Relaxed surfaces of ZrHf5S8 (Cm)

Miller indices refer to the conventional cell with roughly a = 12.6 Å, b = 7.2 Å, c = 7.3 Å, beta = 125.2°. A slab's termination, or an adsorbate's site, needn't be the most stable one. Unless it was free, the lattice is the bulk crystal's, which may come from another functional.

A (100) slab (10 Hf, 16 S and 2 Zr atoms), relaxed in RPBE with the first 14 atoms held:
28
Lattice="7.3263 0 0 0 7.3728 0 0 0 23.1346" pbc="T T F"
S 1.802 1.885 6.107
S 5.524 1.885 6.107
S 1.81 5.621 6.192
S 5.516 5.621 6.192
Hf 0 0.144 6.738
Hf 3.663 0.182 6.746
Zr 3.663 3.615 6.738
Hf 0 3.653 6.74
Hf 1.843 1.92 8.851
Hf 5.484 1.92 8.851
S 0 0.109 9.143
S 3.663 0.097 9.158
S 0 3.726 9.153
S 3.663 3.722 9.184
S 1.849 5.579 11.44
S 5.477 5.579 11.44
S 1.841 1.915 11.597
S 5.486 1.915 11.597
Hf 0 3.892 11.884
Hf 3.663 3.865 11.893
Zr 0 7.267 11.924
Hf 3.663 7.301 11.899
Hf 1.815 5.588 13.994
Hf 5.512 5.588 13.994
S 0 3.802 14.395
S 3.663 3.824 14.401
S 3.663 7.348 14.404
S 0 7.324 14.478

A (100) slab with H added as an adsorbate (1 H, 10 Hf, 16 S and 2 Zr atoms), relaxed in RPBE with the first 14 atoms held:
29
Lattice="7.3263 0 0 0 7.3728 0 0 0 23.1346" pbc="T T F"
S 0 7.343 6.218
S 0 3.817 6.281
S 3.663 3.838 6.286
S 3.663 7.36 6.291
Hf 1.812 5.602 6.657
Hf 5.514 5.602 6.657
Hf 0 3.928 8.808
Hf 3.663 3.89 8.811
Zr 0 7.246 8.795
Hf 3.663 7.286 8.811
S 1.838 1.923 9.027
S 5.488 1.923 9.027
S 1.852 5.581 9.184
S 5.474 5.581 9.184
S 0 0.107 11.494
S 3.663 0.117 11.462
S 0 3.735 11.501
S 3.663 3.719 11.485
Hf 1.824 1.941 11.865
Hf 5.502 1.94 11.866
Hf 3.665 0.08 13.886
Hf 7.325 0.101 13.916
Zr 3.662 3.613 13.956
Hf 0.002 3.596 14.136
S 1.846 5.623 14.396
S 5.484 5.623 14.397
S 1.85 1.81 14.572
S 5.479 1.815 14.573
H 0.004 3.747 15.997

A (100) slab with H added as an adsorbate (1 H, 10 Hf, 16 S and 2 Zr atoms), relaxed in RPBE with the first 14 atoms held:
29
Lattice="7.3263 0 0 0 7.3728 0 0 0 23.1346" pbc="T T F"
S 1.802 1.885 6.107
S 5.524 1.885 6.107
S 1.81 5.621 6.192
S 5.516 5.621 6.192
Hf 0 0.144 6.738
Hf 3.663 0.182 6.746
Zr 3.663 3.615 6.738
Hf 0 3.653 6.74
Hf 1.843 1.92 8.851
Hf 5.484 1.92 8.851
S 0 0.109 9.143
S 3.663 0.097 9.158
S 0 3.726 9.153
S 3.663 3.722 9.184
S 1.852 5.569 11.359
S 1.831 1.915 11.644
S 5.478 1.921 11.583
S 5.48 5.589 11.718
Hf 0.11 3.891 11.861
Hf 3.56 3.859 11.865
Zr 0.136 7.274 11.885
Hf 3.529 7.303 11.872
Hf 1.818 5.587 13.929
S 3.65 3.804 14.357
S 7.325 3.793 14.351
S 0.01 7.344 14.417
S 3.66 7.358 14.362
Hf 5.502 5.583 14.583
H 5.466 5.556 16.422
